Relaxed structures from a DFT study of these cases:
- a large monolayer island on the (110) surface of Mo (Im-3m); unreconstructed, the step along [001] and the step along [1-10]
- the step along [1-11] on the (110) surface of Mo (Im-3m); unreconstructed, one layer high
- the step along [001] on the (110) surface of Mo (Im-3m); unreconstructed, one layer high
- the step along [1-10] on the (110) surface of Mo (Im-3m); unreconstructed, one layer high

They can include metastable forms, forms that only their symmetry keeps from distorting, and reference structures, such as a clean host or a free molecule. Many lattices were held, and may come from another functional.

A slab (20 Mo atoms), relaxed in PBEsol:
20
Lattice="2.7089 0 0 0.903 6.7573 0 0 0 27.9" pbc="T T F"
Mo 3.134 4.13 6.205
Mo 1.304 6.516 6.936
Mo 1.352 2.161 7.639
Mo 2.276 4.575 8.504
Mo 2.283 0.236 9.332
Mo 0.475 2.647 10.174
Mo 1.353 5.066 11.035
Mo 1.354 0.729 11.864
Mo 2.248 3.134 12.703
Mo 3.161 5.554 13.528
Mo 0.451 1.203 14.372
Mo 1.364 3.623 15.197
Mo 2.258 6.029 16.036
Mo 2.259 1.692 16.865
Mo 3.137 4.11 17.726
Mo 1.329 6.521 18.568
Mo 1.336 2.182 19.396
Mo 2.26 4.596 20.261
Mo 2.308 0.241 20.964
Mo 0.478 2.627 21.695

A slab (4 Mo atoms), relaxed in PBEsol:
4
Lattice="2.7089 0 0 -0.903 2.554 0 0 0 18.6" pbc="T T F"
Mo 0 0 6.065
Mo 0.903 1.277 8.187
Mo 0 0 10.413
Mo 0.903 1.277 12.535

A slab (5 Mo atoms), relaxed in PBEsol:
5
Lattice="2.7089 0 0 -0.903 2.554 0 0 0 20.8" pbc="T T F"
Mo 0 0 6.07
Mo 0.903 1.277 8.176
Mo 0 0 10.4
Mo 0.903 1.277 12.624
Mo 0 0 14.73

A slab (6 Mo atoms), relaxed in PBEsol:
6
Lattice="2.7089 0 0 -0.903 2.554 0 0 0 23.1" pbc="T T F"
Mo 0 0 6.105
Mo 0.903 1.277 8.215
Mo 0 0 10.441
Mo 0.903 1.277 12.659
Mo 0 0 14.885
Mo 0.903 1.277 16.995

A slab (7 Mo atoms), relaxed in PBEsol:
7
Lattice="2.7089 0 0 -0.903 2.554 0 0 0 25.3" pbc="T T F"
Mo 0 0 6.103
Mo 0.903 1.277 8.212
Mo 0 0 10.435
Mo 0.903 1.277 12.65
Mo 0 0 14.865
Mo 0.903 1.277 17.088
Mo 0 0 19.197

A slab (8 Mo atoms), relaxed in PBEsol:
8
Lattice="2.7089 0 0 -0.903 2.554 0 0 0 27.5" pbc="T T F"
Mo 0 0 6.093
Mo 0.903 1.277 8.205
Mo 0 0 10.428
Mo 0.903 1.277 12.643
Mo 0 0 14.857
Mo 0.903 1.277 17.072
Mo 0 0 19.295
Mo 0.903 1.277 21.407

A slab (9 Mo atoms), relaxed in PBEsol:
9
Lattice="2.7089 0 0 -0.903 2.554 0 0 0 29.7" pbc="T T F"
Mo 0 0 6.086
Mo 0.903 1.277 8.197
Mo 0 0 10.422
Mo 0.903 1.277 12.637
Mo 0 0 14.85
Mo 0.903 1.277 17.063
Mo 0 0 19.278
Mo 0.903 1.277 21.503
Mo 0 0 23.614

A slab (10 Mo atoms), relaxed in PBEsol:
10
Lattice="2.7089 0 0 -0.903 2.554 0 0 0 31.9" pbc="T T F"
Mo 0 0 6.081
Mo 0.903 1.277 8.192
Mo 0 0 10.416
Mo 0.903 1.277 12.632
Mo 0 0 14.844
Mo 0.903 1.277 17.056
Mo 0 0 19.268
Mo 0.903 1.277 21.484
Mo 0 0 23.708
Mo 0.903 1.277 25.819

A slab (11 Mo atoms), relaxed in PBEsol:
11
Lattice="2.7089 0 0 -0.903 2.554 0 0 0 34.1" pbc="T T F"
Mo 0 0 6.075
Mo 0.903 1.277 8.186
Mo 0 0 10.409
Mo 0.903 1.277 12.625
Mo 0 0 14.839
Mo 0.903 1.277 17.05
Mo 0 0 19.261
Mo 0.903 1.277 21.475
Mo 0 0 23.691
Mo 0.903 1.277 25.914
Mo 0 0 28.025

A slab (12 Mo atoms), relaxed in PBEsol:
12
Lattice="2.7089 0 0 -0.903 2.554 0 0 0 36.3" pbc="T T F"
Mo 0 0 6.067
Mo 0.903 1.277 8.178
Mo 0 0 10.401
Mo 0.903 1.277 12.617
Mo 0 0 14.83
Mo 0.903 1.277 17.044
Mo 0 0 19.256
Mo 0.903 1.277 21.47
Mo 0 0 23.683
Mo 0.903 1.277 25.899
Mo 0 0 28.122
Mo 0.903 1.277 30.233

A slab (15 Mo atoms), relaxed in PBEsol:
15
Lattice="2.7089 0 0 0.903 6.7573 0 0 0 23.7" pbc="T T F"
Mo 1.792 3.401 6.193
Mo 2.671 5.787 6.928
Mo 2.711 1.44 7.633
Mo 0.924 3.853 8.497
Mo 1.834 6.274 9.323
Mo 1.831 1.925 10.171
Mo 2.714 4.349 11.02
Mo 0 0 11.85
Mo 0.898 2.408 12.68
Mo 1.781 4.833 13.529
Mo 1.778 0.483 14.377
Mo 2.687 2.905 15.203
Mo 0.901 5.318 16.067
Mo 0.941 0.971 16.772
Mo 1.82 3.357 17.507

A slab (28 Mo atoms), relaxed in PBEsol:
28
Lattice="2.7089 0 0 -0.903 9.2086 0 0 0 28.6" pbc="T T F"
Mo 0.448 3.427 6.214
Mo 1.314 5.839 6.738
Mo -0.455 8.318 7.32
Mo 1.34 1.571 7.817
Mo 2.275 4.064 8.478
Mo 0.452 6.552 9.078
Mo 1.38 9.029 9.684
Mo 0.468 2.284 10.294
Mo 1.358 4.776 10.944
Mo -0.458 7.266 11.539
Mo 1.354 0.536 12.154
Mo 2.25 3.008 12.766
Mo 0.456 5.49 13.384
Mo 1.355 7.968 13.991
Mo 0.45 1.241 14.609
Mo 1.35 3.719 15.216
Mo -0.444 6.201 15.834
Mo 0.452 8.673 16.446
Mo 2.264 1.942 17.061
Mo 0.448 4.432 17.656
Mo 1.337 6.925 18.306
Mo 0.425 0.18 18.916
Mo 1.354 2.657 19.522
Mo -0.469 5.145 20.122
Mo 0.466 7.637 20.783
Mo 2.261 0.891 21.28
Mo 0.492 3.37 21.862
Mo 1.357 5.782 22.386

A slab (21 Mo atoms), relaxed in PBEsol:
21
Lattice="2.7089 0 0 -0.903 9.2086 0 0 0 24.3" pbc="T T F"
Mo 1.794 2.89 6.219
Mo -0.035 5.304 6.734
Mo 0.891 7.783 7.321
Mo -0.016 1.036 7.816
Mo 0.918 3.534 8.474
Mo 1.802 6.025 9.077
Mo 0.021 8.504 9.683
Mo 1.818 1.759 10.299
Mo -0.009 4.253 10.941
Mo 0.903 6.741 11.532
Mo 0 0 12.15
Mo 0.903 2.467 12.768
Mo 1.815 4.956 13.359
Mo -0.012 7.449 14.001
Mo 1.785 0.705 14.617
Mo 0.004 3.184 15.223
Mo 0.887 5.674 15.826
Mo 1.822 8.172 16.484
Mo 0.915 1.426 16.979
Mo 1.841 3.905 17.566
Mo 0.012 6.319 18.081

A slab (37 Mo atoms), relaxed in PBEsol:
37
Lattice="2.7089 0 0 0 11.7039 0 0 0 29.4" pbc="T T F"
Mo 2.687 1.755 6.204
Mo 0.882 4.199 6.609
Mo 1.814 6.669 7.062
Mo 2.681 9.182 7.538
Mo 0.886 11.679 7.897
Mo 1.829 2.5 8.426
Mo 2.708 5.022 8.911
Mo 0.902 7.531 9.384
Mo 1.822 10.028 9.848
Mo 0.019 0.818 10.336
Mo 0.904 3.339 10.858
Mo 1.802 5.856 11.328
Mo 2.703 8.37 11.795
Mo 0.897 10.877 12.283
Mo 1.795 1.672 12.775
Mo 0.005 4.176 13.252
Mo 0.911 6.684 13.733
Mo 1.805 9.195 14.214
Mo 0 0 14.7
Mo 0.904 2.509 15.186
Mo 1.798 5.02 15.667
Mo 2.704 7.528 16.148
Mo 0.914 10.032 16.625
Mo 1.812 0.827 17.117
Mo 0.006 3.334 17.605
Mo 0.907 5.848 18.072
Mo 1.805 8.365 18.542
Mo 2.69 10.886 19.064
Mo 0.887 1.676 19.552
Mo 1.807 4.173 20.016
Mo 0.001 6.681 20.489
Mo 0.88 9.204 20.974
Mo 1.823 0.025 21.503
Mo 0.028 2.521 21.862
Mo 0.895 5.035 22.338
Mo 1.827 7.505 22.791
Mo 0.022 9.949 23.196

A slab (26 Mo atoms), relaxed in PBEsol:
26
Lattice="2.7089 0 0 0 11.7039 0 0 0 24.1" pbc="T T F"
Mo 2.24 3.834 6.21
Mo 0.436 6.281 6.614
Mo 1.36 8.753 7.069
Mo 2.236 11.265 7.545
Mo 0.444 2.055 7.904
Mo 1.384 4.586 8.426
Mo 2.256 7.112 8.914
Mo 0.451 9.625 9.39
Mo 1.37 0.417 9.861
Mo 2.273 2.913 10.338
Mo 0.451 5.43 10.86
Mo 1.362 7.946 11.329
Mo 2.257 10.45 11.807
Mo 0.452 1.254 12.293
Mo 1.347 3.758 12.771
Mo 2.258 6.274 13.24
Mo 0.435 8.791 13.762
Mo 1.339 11.287 14.239
Mo 2.258 2.079 14.71
Mo 0.453 4.592 15.186
Mo 1.325 7.118 15.674
Mo 2.265 9.649 16.196
Mo 0.472 0.439 16.555
Mo 1.349 2.95 17.031
Mo 2.273 5.423 17.486
Mo 0.469 7.869 17.89

A slab (45 Mo atoms), relaxed in PBEsol:
45
Lattice="2.7089 0 0 0.903 14.2201 0 0 0 29.5" pbc="T T F"
Mo 2.69 1.47 6.198
Mo 0.87 3.928 6.523
Mo 1.82 6.417 6.897
Mo 2.698 8.91 7.288
Mo 0.878 11.458 7.671
Mo 1.796 13.972 7.944
Mo 1.827 2.286 8.394
Mo 2.712 4.818 8.798
Mo 0.901 7.348 9.191
Mo 1.802 9.863 9.568
Mo 2.732 12.38 9.95
Mo 2.73 0.669 10.36
Mo 0.905 3.204 10.801
Mo 1.803 5.735 11.188
Mo 2.706 8.263 11.573
Mo 0.896 10.793 11.954
Mo 1.802 13.31 12.361
Mo 1.796 1.604 12.769
Mo 2.711 4.127 13.167
Mo 0.908 6.647 13.56
Mo 1.813 9.172 13.951
Mo 2.708 11.696 14.346
Mo 0 0 14.75
Mo 0.904 2.524 15.154
Mo 1.799 5.048 15.549
Mo 2.704 7.573 15.94
Mo 0.901 10.093 16.333
Mo 1.816 12.617 16.731
Mo 1.81 0.91 17.139
Mo 2.716 3.427 17.546
Mo 0.906 5.957 17.927
Mo 1.809 8.485 18.312
Mo 2.707 11.016 18.699
Mo 0.882 13.552 19.14
Mo 0.88 1.84 19.55
Mo 1.81 4.357 19.932
Mo 2.711 6.872 20.309
Mo 0.9 9.402 20.702
Mo 1.785 11.934 21.106
Mo 1.816 0.249 21.556
Mo 2.733 2.762 21.829
Mo 0.914 5.31 22.212
Mo 1.792 7.803 22.603
Mo 2.742 10.292 22.977
Mo 0.922 12.75 23.302

A slab (32 Mo atoms), relaxed in PBEsol:
32
Lattice="2.7089 0 0 0.903 14.2201 0 0 0 24.3" pbc="T T F"
Mo 2.242 3.642 6.183
Mo 0.416 6.099 6.496
Mo 1.377 8.594 6.876
Mo 2.251 11.085 7.267
Mo 3.147 13.628 7.661
Mo 0.448 1.923 7.931
Mo 1.38 4.462 8.373
Mo 2.261 6.997 8.768
Mo 3.158 9.532 9.172
Mo 1.349 12.047 9.553
Mo 1.378 0.342 9.945
Mo 2.277 2.849 10.341
Mo 0.454 5.385 10.776
Mo 1.351 7.911 11.161
Mo 2.268 10.441 11.553
Mo 3.156 12.962 11.946
Mo 0.456 1.258 12.354
Mo 1.344 3.779 12.747
Mo 2.261 6.309 13.139
Mo 3.158 8.835 13.524
Mo 1.335 11.371 13.959
Mo 2.234 13.878 14.355
Mo 2.263 2.173 14.747
Mo 0.454 4.688 15.128
Mo 1.351 7.223 15.532
Mo 2.231 9.758 15.927
Mo 3.164 12.297 16.369
Mo 0.465 0.592 16.639
Mo 1.361 3.135 17.033
Mo 2.234 5.626 17.424
Mo 3.196 8.121 17.804
Mo 1.37 10.578 18.117

A slab (16 Mo atoms), relaxed in PBEsol:
16
Lattice="3.128 0 0 1.564 4.9458 0 0 0 26.8" pbc="T T F"
Mo 0.782 0.083 6.194
Mo 2.346 1.928 6.971
Mo 3.91 3.942 7.932
Mo 0.782 0.995 8.965
Mo 2.346 2.979 9.922
Mo 3.91 4.945 10.933
Mo 0.782 1.973 11.919
Mo 2.346 3.955 12.898
Mo 2.346 0.991 13.902
Mo 3.91 2.973 14.881
Mo 0.782 0.001 15.867
Mo 2.346 1.967 16.878
Mo 3.91 3.95 17.835
Mo 0.782 1.004 18.868
Mo 2.346 3.018 19.829
Mo 3.91 4.863 20.606

A slab (12 Mo atoms), relaxed in PBEsol:
12
Lattice="3.128 0 0 1.564 4.9458 0 0 0 22.9" pbc="T T F"
Mo 3.91 4.035 6.213
Mo 0.782 0.932 6.994
Mo 2.346 2.959 7.966
Mo 2.346 0.014 8.985
Mo 0.782 1.996 9.955
Mo 2.346 3.964 10.962
Mo 2.346 0.982 11.938
Mo 3.91 2.95 12.945
Mo 2.346 4.932 13.915
Mo 2.346 1.987 14.934
Mo 3.91 4.014 15.906
Mo 0.782 0.911 16.687

A slab (24 Mo atoms), relaxed in PBEsol:
24
Lattice="3.128 0 0 0 6.9944 0 0 0 28.1" pbc="T T F"
Mo 2.346 3.947 6.223
Mo 0.782 5.893 6.758
Mo 2.346 0.993 7.442
Mo 0.782 3.131 8.074
Mo 2.346 5.261 8.836
Mo 0.782 0.361 9.478
Mo 2.346 2.468 10.218
Mo 0.782 4.545 10.904
Mo 2.346 6.653 11.61
Mo 0.782 1.737 12.283
Mo 2.346 3.851 13.019
Mo 0.782 5.942 13.688
Mo 2.346 1.053 14.412
Mo 0.782 3.143 15.081
Mo 2.346 5.258 15.817
Mo 0.782 0.342 16.49
Mo 2.346 2.449 17.196
Mo 0.782 4.527 17.882
Mo 2.346 6.633 18.622
Mo 0.782 1.733 19.264
Mo 2.346 3.864 20.026
Mo 0.782 6.002 20.658
Mo 2.346 1.102 21.342
Mo 0.782 3.047 21.877

A slab (18 Mo atoms), relaxed in PBEsol:
18
Lattice="3.128 0 0 0 6.9944 0 0 0 23.9" pbc="T T F"
Mo 0.782 3.244 6.22
Mo 2.346 5.197 6.751
Mo 0.782 0.287 7.438
Mo 2.346 2.436 8.065
Mo 0.782 4.563 8.836
Mo 2.346 6.659 9.466
Mo 0.782 1.768 10.213
Mo 2.346 3.849 10.896
Mo 0.782 5.963 11.615
Mo 2.346 1.032 12.285
Mo 0.782 3.146 13.004
Mo 2.346 5.227 13.687
Mo 0.782 0.335 14.434
Mo 2.346 2.431 15.064
Mo 0.782 4.558 15.835
Mo 2.346 6.707 16.462
Mo 0.782 1.797 17.149
Mo 2.346 3.751 17.68

A slab (41 Mo atoms), relaxed in PBEsol:
41
Lattice="3.128 0 0 0 11.2782 0 0 0 29.4" pbc="T T F"
Mo 0 1.872 6.229
Mo 1.564 3.885 6.564
Mo 0 6.063 6.984
Mo 1.564 8.213 7.404
Mo 0 10.392 7.769
Mo 1.564 1.279 8.164
Mo 0 3.488 8.669
Mo 1.564 5.651 9.066
Mo 0 7.829 9.491
Mo 1.564 9.985 9.9
Mo 0 0.874 10.361
Mo 1.564 3.034 10.812
Mo 0 5.215 11.244
Mo 1.564 7.38 11.665
Mo 0 9.545 12.091
Mo 1.564 0.424 12.525
Mo 0 2.603 12.97
Mo 1.564 4.771 13.402
Mo 0 6.942 13.834
Mo 1.564 9.115 14.27
Mo 0 0 14.7
Mo 1.564 2.163 15.13
Mo 0 4.336 15.566
Mo 1.564 6.507 15.998
Mo 0 8.676 16.43
Mo 1.564 10.854 16.875
Mo 0 1.733 17.309
Mo 1.564 3.899 17.735
Mo 0 6.064 18.156
Mo 1.564 8.244 18.588
Mo 0 10.404 19.039
Mo 1.564 1.293 19.5
Mo 0 3.449 19.909
Mo 1.564 5.628 20.334
Mo 0 7.79 20.731
Mo 1.564 9.999 21.236
Mo 0 0.887 21.631
Mo 1.564 3.065 21.996
Mo 0 5.215 22.416
Mo 1.564 7.394 22.836
Mo 0 9.407 23.171

A slab (29 Mo atoms), relaxed in PBEsol:
29
Lattice="3.128 0 0 0 11.2782 0 0 0 24.1" pbc="T T F"
Mo 0 3.587 6.179
Mo 1.564 5.619 6.524
Mo 0 7.793 6.934
Mo 1.564 9.947 7.362
Mo 0 0.853 7.718
Mo 1.564 3.012 8.111
Mo 0 5.221 8.611
Mo 1.564 7.389 9.022
Mo 0 9.563 9.442
Mo 1.564 0.441 9.851
Mo 0 2.607 10.307
Mo 1.564 4.772 10.758
Mo 0 6.951 11.19
Mo 1.564 9.127 11.624
Mo 0 0 12.05
Mo 1.564 2.151 12.476
Mo 0 4.327 12.91
Mo 1.564 6.506 13.342
Mo 0 8.671 13.793
Mo 1.564 10.837 14.249
Mo 0 1.715 14.658
Mo 1.564 3.889 15.078
Mo 0 6.058 15.489
Mo 1.564 8.266 15.989
Mo 0 10.426 16.382
Mo 1.564 1.331 16.738
Mo 0 3.485 17.166
Mo 1.564 5.659 17.576
Mo 0 7.692 17.921

A slab (49 Mo atoms), relaxed in PBEsol:
49
Lattice="3.128 0 0 1.564 13.454 0 0 0 29.5" pbc="T T F"
Mo 3.128 1.605 6.213
Mo 1.564 3.612 6.47
Mo 3.128 5.8 6.858
Mo 1.564 7.985 7.195
Mo 3.128 10.166 7.54
Mo 1.564 12.329 7.847
Mo 1.564 1.072 8.17
Mo 3.128 3.288 8.6
Mo 1.564 5.462 8.933
Mo 3.128 7.657 9.29
Mo 1.564 9.827 9.635
Mo 3.128 12.015 9.988
Mo 3.128 0.733 10.375
Mo 1.564 2.907 10.762
Mo 3.128 5.099 11.124
Mo 1.564 7.276 11.477
Mo 3.128 9.465 11.841
Mo 1.564 11.633 12.186
Mo 1.564 0.354 12.56
Mo 3.128 2.542 12.934
Mo 1.564 4.723 13.301
Mo 3.128 6.911 13.66
Mo 1.564 9.091 14.02
Mo 3.128 11.279 14.387
Mo 0 0 14.75
Mo 1.564 2.175 15.113
Mo 3.128 4.363 15.48
Mo 1.564 6.543 15.84
Mo 3.128 8.731 16.199
Mo 1.564 10.912 16.566
Mo 3.128 13.1 16.94
Mo 3.128 1.821 17.314
Mo 1.564 3.989 17.659
Mo 3.128 6.178 18.023
Mo 1.564 8.355 18.376
Mo 3.128 10.547 18.738
Mo 1.564 12.721 19.125
Mo 1.564 1.439 19.512
Mo 3.128 3.627 19.865
Mo 1.564 5.797 20.21
Mo 3.128 7.992 20.567
Mo 1.564 10.166 20.9
Mo 3.128 12.382 21.33
Mo 3.128 1.125 21.653
Mo 1.564 3.288 21.96
Mo 3.128 5.469 22.305
Mo 1.564 7.654 22.642
Mo 3.128 9.842 23.03
Mo 1.564 11.849 23.287

A slab (35 Mo atoms), relaxed in PBEsol:
35
Lattice="3.128 0 0 1.564 13.454 0 0 0 24.4" pbc="T T F"
Mo 3.128 3.414 6.206
Mo 1.564 5.421 6.47
Mo 3.128 7.622 6.863
Mo 1.564 9.81 7.193
Mo 3.128 11.982 7.548
Mo 3.128 0.698 7.85
Mo 1.564 2.886 8.166
Mo 3.128 5.104 8.594
Mo 1.564 7.281 8.924
Mo 3.128 9.478 9.296
Mo 1.564 11.647 9.641
Mo 1.564 0.377 9.99
Mo 3.128 2.55 10.374
Mo 1.564 4.723 10.751
Mo 3.128 6.92 11.115
Mo 1.564 9.099 11.471
Mo 3.128 11.293 11.845
Mo 0 0 12.2
Mo 1.564 2.161 12.555
Mo 3.128 4.355 12.929
Mo 1.564 6.534 13.285
Mo 3.128 8.731 13.649
Mo 1.564 10.904 14.026
Mo 3.128 13.077 14.41
Mo 3.128 1.807 14.759
Mo 1.564 3.976 15.104
Mo 3.128 6.173 15.476
Mo 1.564 8.35 15.806
Mo 3.128 10.568 16.234
Mo 1.564 12.756 16.55
Mo 1.564 1.472 16.852
Mo 3.128 3.644 17.207
Mo 1.564 5.832 17.537
Mo 3.128 8.033 17.93
Mo 1.564 10.04 18.194

A slab (24 Mo atoms), relaxed in PBEsol:
24
Lattice="4.4237 0 0 0 5.1872 0 0 0 27.3" pbc="T T F"
Mo 1.106 4.547 6.232
Mo 3.318 0.687 6.786
Mo 1.106 2.163 7.345
Mo 3.318 3.495 7.901
Mo 1.106 4.961 8.641
Mo 3.318 1.152 9.295
Mo 1.106 2.597 9.962
Mo 3.318 3.996 10.636
Mo 1.106 0.237 11.342
Mo 3.318 1.654 11.987
Mo 1.106 3.08 12.661
Mo 3.318 4.474 13.33
Mo 1.106 0.713 13.97
Mo 3.318 2.107 14.639
Mo 1.106 3.533 15.313
Mo 3.318 4.95 15.958
Mo 1.106 1.192 16.664
Mo 3.318 2.59 17.338
Mo 1.106 4.035 18.005
Mo 3.318 0.227 18.659
Mo 1.106 1.692 19.399
Mo 3.318 3.024 19.955
Mo 1.106 4.5 20.514
Mo 3.318 0.64 21.068

A slab (18 Mo atoms), relaxed in PBEsol:
18
Lattice="4.4237 0 0 0 5.1872 0 0 0 23.3" pbc="T T F"
Mo 3.318 3.588 6.214
Mo 1.106 4.91 6.781
Mo 3.318 1.22 7.347
Mo 1.106 2.552 7.907
Mo 3.318 4.014 8.641
Mo 1.106 0.201 9.297
Mo 3.318 1.654 9.95
Mo 1.106 3.041 10.633
Mo 3.318 4.477 11.337
Mo 1.106 0.71 11.963
Mo 3.318 2.146 12.667
Mo 1.106 3.533 13.35
Mo 3.318 4.986 14.003
Mo 1.106 1.173 14.659
Mo 3.318 2.636 15.393
Mo 1.106 3.967 15.953
Mo 3.318 0.277 16.519
Mo 1.106 1.599 17.086

A slab (41 Mo atoms), relaxed in PBEsol:
41
Lattice="4.4237 0 0 0 8.1268 0 0 0 29" pbc="T T F"
Mo 0 2.511 6.199
Mo 2.212 3.915 6.579
Mo 0 5.477 6.965
Mo 2.212 6.92 7.33
Mo 0 0.349 7.696
Mo 2.212 1.762 8.049
Mo 0 3.318 8.526
Mo 2.212 4.8 8.964
Mo 0 6.323 9.383
Mo 2.212 7.811 9.79
Mo 0 1.198 10.221
Mo 2.212 2.701 10.658
Mo 0 4.221 11.109
Mo 2.212 5.728 11.534
Mo 0 7.236 11.951
Mo 2.212 0.612 12.366
Mo 0 2.112 12.799
Mo 2.212 3.614 13.232
Mo 0 5.119 13.649
Mo 2.212 6.627 14.073
Mo 0 0 14.5
Mo 2.212 1.5 14.927
Mo 0 3.008 15.351
Mo 2.212 4.513 15.768
Mo 0 6.015 16.201
Mo 2.212 7.515 16.634
Mo 0 0.891 17.049
Mo 2.212 2.399 17.466
Mo 0 3.906 17.891
Mo 2.212 5.426 18.342
Mo 0 6.928 18.779
Mo 2.212 0.316 19.21
Mo 0 1.804 19.617
Mo 2.212 3.327 20.036
Mo 0 4.809 20.474
Mo 2.212 6.365 20.951
Mo 0 7.778 21.304
Mo 2.212 1.207 21.67
Mo 0 2.65 22.035
Mo 2.212 4.212 22.421
Mo 0 5.616 22.801

A slab (29 Mo atoms), relaxed in PBEsol:
29
Lattice="4.4237 0 0 0 8.1268 0 0 0 23.9" pbc="T T F"
Mo 0 3.391 6.198
Mo 2.212 4.79 6.578
Mo 0 6.358 6.974
Mo 2.212 7.8 7.34
Mo 0 1.243 7.702
Mo 2.212 2.657 8.06
Mo 0 4.215 8.53
Mo 2.212 5.698 8.966
Mo 0 7.222 9.39
Mo 2.212 0.579 9.797
Mo 0 2.096 10.229
Mo 2.212 3.599 10.655
Mo 0 5.115 11.11
Mo 2.212 6.618 11.542
Mo 0 0 11.95
Mo 2.212 1.509 12.358
Mo 0 3.012 12.79
Mo 2.212 4.528 13.245
Mo 0 6.031 13.671
Mo 2.212 7.548 14.103
Mo 0 0.905 14.51
Mo 2.212 2.429 14.934
Mo 0 3.911 15.37
Mo 2.212 5.47 15.84
Mo 0 6.884 16.198
Mo 2.212 0.327 16.56
Mo 0 1.769 16.926
Mo 2.212 3.337 17.322
Mo 0 4.736 17.702

A slab (57 Mo atoms), relaxed in PBEsol:
57
Lattice="4.4237 0 0 0 11.1692 0 0 0 29.3" pbc="T T F"
Mo 0 1.856 6.191
Mo 2.212 3.292 6.44
Mo 0 4.869 6.71
Mo 2.212 6.327 6.985
Mo 0 7.898 7.314
Mo 2.212 9.388 7.582
Mo 0 10.965 7.834
Mo 2.212 1.269 8.085
Mo 0 2.845 8.439
Mo 2.212 4.366 8.761
Mo 0 5.92 9.067
Mo 2.212 7.439 9.371
Mo 0 8.976 9.675
Mo 2.212 10.491 9.965
Mo 0 0.858 10.287
Mo 2.212 2.388 10.609
Mo 0 3.938 10.946
Mo 2.212 5.472 11.25
Mo 0 7.022 11.552
Mo 2.212 8.55 11.858
Mo 0 10.085 12.168
Mo 2.212 0.447 12.473
Mo 0 1.978 12.791
Mo 2.212 3.503 13.112
Mo 0 5.032 13.41
Mo 2.212 6.568 13.719
Mo 0 8.103 14.025
Mo 2.212 9.638 14.34
Mo 0 0 14.65
Mo 2.212 1.531 14.96
Mo 0 3.066 15.275
Mo 2.212 4.601 15.581
Mo 0 6.138 15.89
Mo 2.212 7.666 16.188
Mo 0 9.192 16.509
Mo 2.212 10.722 16.827
Mo 0 1.084 17.132
Mo 2.212 2.619 17.442
Mo 0 4.147 17.748
Mo 2.212 5.697 18.05
Mo 0 7.231 18.354
Mo 2.212 8.781 18.691
Mo 0 10.311 19.013
Mo 2.212 0.678 19.335
Mo 0 2.193 19.625
Mo 2.212 3.73 19.929
Mo 0 5.25 20.233
Mo 2.212 6.804 20.539
Mo 0 8.324 20.861
Mo 2.212 9.9 21.215
Mo 0 0.204 21.466
Mo 2.212 1.781 21.718
Mo 0 3.272 21.986
Mo 2.212 4.842 22.315
Mo 0 6.3 22.59
Mo 2.212 7.877 22.86
Mo 0 9.313 23.109

A slab (41 Mo atoms), relaxed in PBEsol:
41
Lattice="4.4237 0 0 0 11.1692 0 0 0 24.4" pbc="T T F"
Mo 0 2.939 6.234
Mo 2.212 4.379 6.469
Mo 0 5.958 6.744
Mo 2.212 7.414 7.017
Mo 0 8.99 7.35
Mo 2.212 10.484 7.616
Mo 0 0.889 7.866
Mo 2.212 2.36 8.12
Mo 0 3.936 8.471
Mo 2.212 5.461 8.788
Mo 0 7.019 9.099
Mo 2.212 8.542 9.404
Mo 0 10.075 9.711
Mo 2.212 0.419 9.999
Mo 0 1.959 10.327
Mo 2.212 3.49 10.644
Mo 0 5.043 10.975
Mo 2.212 6.568 11.27
Mo 0 8.111 11.579
Mo 2.212 9.636 11.895
Mo 0 0 12.2
Mo 2.212 1.533 12.505
Mo 0 3.058 12.821
Mo 2.212 4.601 13.13
Mo 0 6.126 13.425
Mo 2.212 7.679 13.756
Mo 0 9.211 14.073
Mo 2.212 10.75 14.401
Mo 0 1.094 14.689
Mo 2.212 2.627 14.996
Mo 0 4.15 15.301
Mo 2.212 5.708 15.612
Mo 0 7.233 15.929
Mo 2.212 8.809 16.28
Mo 0 10.28 16.534
Mo 2.212 0.685 16.784
Mo 0 2.179 17.05
Mo 2.212 3.755 17.383
Mo 0 5.212 17.656
Mo 2.212 6.79 17.931
Mo 0 8.23 18.166

A slab (73 Mo atoms), relaxed in PBEsol:
73
Lattice="4.4237 0 0 0 14.2487 0 0 0 29.5" pbc="T T F"
Mo 0 1.5 6.22
Mo 2.212 2.945 6.418
Mo 0 4.516 6.607
Mo 2.212 5.984 6.828
Mo 0 7.545 7.084
Mo 2.212 9.045 7.316
Mo 0 10.633 7.567
Mo 2.212 12.164 7.772
Mo 0 13.744 7.938
Mo 2.212 0.976 8.13
Mo 0 2.565 8.426
Mo 2.212 4.105 8.686
Mo 0 5.67 8.933
Mo 2.212 7.209 9.173
Mo 0 8.758 9.403
Mo 2.212 10.295 9.633
Mo 0 11.834 9.87
Mo 2.212 13.365 10.094
Mo 0 0.66 10.35
Mo 2.212 2.207 10.615
Mo 0 3.768 10.888
Mo 2.212 5.312 11.128
Mo 0 6.869 11.36
Mo 2.212 8.413 11.593
Mo 0 9.969 11.827
Mo 2.212 11.512 12.069
Mo 0 13.058 12.315
Mo 2.212 0.351 12.555
Mo 0 1.892 12.811
Mo 2.212 3.431 13.066
Mo 0 4.967 13.299
Mo 2.212 6.517 13.537
Mo 0 8.058 13.778
Mo 2.212 9.611 14.019
Mo 0 11.16 14.254
Mo 2.212 12.707 14.503
Mo 0 0 14.75
Mo 2.212 1.542 14.997
Mo 0 3.089 15.246
Mo 2.212 4.638 15.481
Mo 0 6.191 15.722
Mo 2.212 7.732 15.963
Mo 0 9.282 16.201
Mo 2.212 10.818 16.434
Mo 0 12.356 16.689
Mo 2.212 13.898 16.945
Mo 0 1.191 17.185
Mo 2.212 2.736 17.431
Mo 0 4.28 17.673
Mo 2.212 5.835 17.907
Mo 0 7.38 18.14
Mo 2.212 8.936 18.372
Mo 0 10.481 18.612
Mo 2.212 12.042 18.885
Mo 0 13.588 19.15
Mo 2.212 0.884 19.406
Mo 0 2.415 19.63
Mo 2.212 3.954 19.867
Mo 0 5.49 20.097
Mo 2.212 7.04 20.327
Mo 0 8.579 20.567
Mo 2.212 10.144 20.814
Mo 0 11.684 21.074
Mo 2.212 13.273 21.37
Mo 0 0.505 21.562
Mo 2.212 2.084 21.728
Mo 0 3.616 21.933
Mo 2.212 5.204 22.184
Mo 0 6.703 22.416
Mo 2.212 8.265 22.672
Mo 0 9.733 22.893
Mo 2.212 11.304 23.082
Mo 0 12.749 23.28
